Relaxed point defects in HfNb5C4 (C2/m)

Each is one defect in a periodic cell, named by the atoms that it adds and removes. Nearby atoms may have rearranged, and its site needn't be the most stable one. Unless it was free, the lattice is the bulk crystal's, which may come from another functional.

One interstitial C atom (C33Hf8Nb40), relaxed in r2SCAN with the lattice free:
81
Lattice="13.818 0 0.0478 -12.267 -6.3172 -6.182 -12.2669 6.3172 -6.182" pbc="T T T"
C -22.347 -0.002 -11.853
Nb -20.159 -0.002 -11.431
C -11.096 -1.581 -10.763
C -17.974 -0.002 -10.76
C -11.096 1.576 -10.763
Nb -8.958 -1.539 -10.314
Nb -15.822 -0.002 -10.349
Nb -8.958 1.534 -10.314
Nb -18.427 -1.574 -9.288
Nb -18.427 1.569 -9.288
Nb -11.398 -0.002 -9.25
C -9.321 -0.002 -8.758
Nb -7.159 -3.184 -8.182
Nb -14.074 -1.584 -8.205
Nb -7.202 -0.002 -8.166
Nb -14.074 1.58 -8.205
Nb -7.159 3.18 -8.182
C -5.008 -3.162 -7.759
C -11.943 -1.58 -7.8
C -4.978 -0.002 -7.759
C -11.943 1.576 -7.8
C -5.008 3.157 -7.759
Nb -9.726 -1.532 -7.174
Nb -9.726 1.528 -7.174
Nb -9.744 -4.72 -7.138
Nb -2.841 -3.161 -7.113
Nb -2.831 -0.002 -7.111
Nb -2.841 3.156 -7.113
Nb -9.744 4.716 -7.138
C -7.566 -4.742 -6.72
C -0.652 -3.161 -6.698
C -7.556 -1.591 -6.707
C -0.645 -0.002 -6.699
C -7.556 1.587 -6.707
C -0.652 3.157 -6.698
C -7.566 4.738 -6.72
Hf -5.365 -4.741 -6.168
Hf -12.261 -3.158 -6.206
Hf -5.361 -1.58 -6.176
Hf -12.273 -0.002 -6.189
Hf -5.361 1.576 -6.176
Hf -12.261 3.153 -6.206
Hf -5.365 4.736 -6.168
C -10.064 -3.162 -5.653
C -10.064 3.157 -5.653
C -3.167 -4.739 -5.629
C -3.163 -1.582 -5.627
C -10.066 -0.002 -5.639
C -3.163 1.577 -5.627
C -3.167 4.734 -5.629
Nb -0.982 -4.736 -5.212
Nb -7.901 -3.169 -5.236
Nb -0.982 -1.583 -5.216
Nb -7.877 -0.002 -5.204
Nb -0.982 1.579 -5.216
Nb -7.901 3.164 -5.236
Nb -0.982 4.731 -5.212
C -5.707 -3.164 -4.58
C 1.196 -1.579 -4.57
C -5.701 -0.002 -4.58
C 1.196 1.574 -4.57
C -5.707 3.159 -4.58
Nb -3.56 -3.16 -4.167
Nb 3.352 -1.604 -4.153
Nb -3.559 -0.002 -4.171
Nb 3.352 1.6 -4.153
Nb -3.56 3.155 -4.167
Nb 0.788 -3.126 -3.083
Nb -6.142 -1.586 -3.108
Nb 0.782 -0.002 -3.084
Nb -6.142 1.581 -3.108
Nb 0.788 3.121 -3.083
Nb -1.823 -1.585 -2.027
Nb 5.106 -0.002 -1.997
Nb -1.823 1.581 -2.027
C 0.332 -1.581 -1.618
C 7.252 -0.002 -1.579
C 0.332 1.576 -1.618
Nb 9.428 -0.002 -0.93
C 11.609 -0.002 -0.515
Hf -0.016 -0.002 -0.049
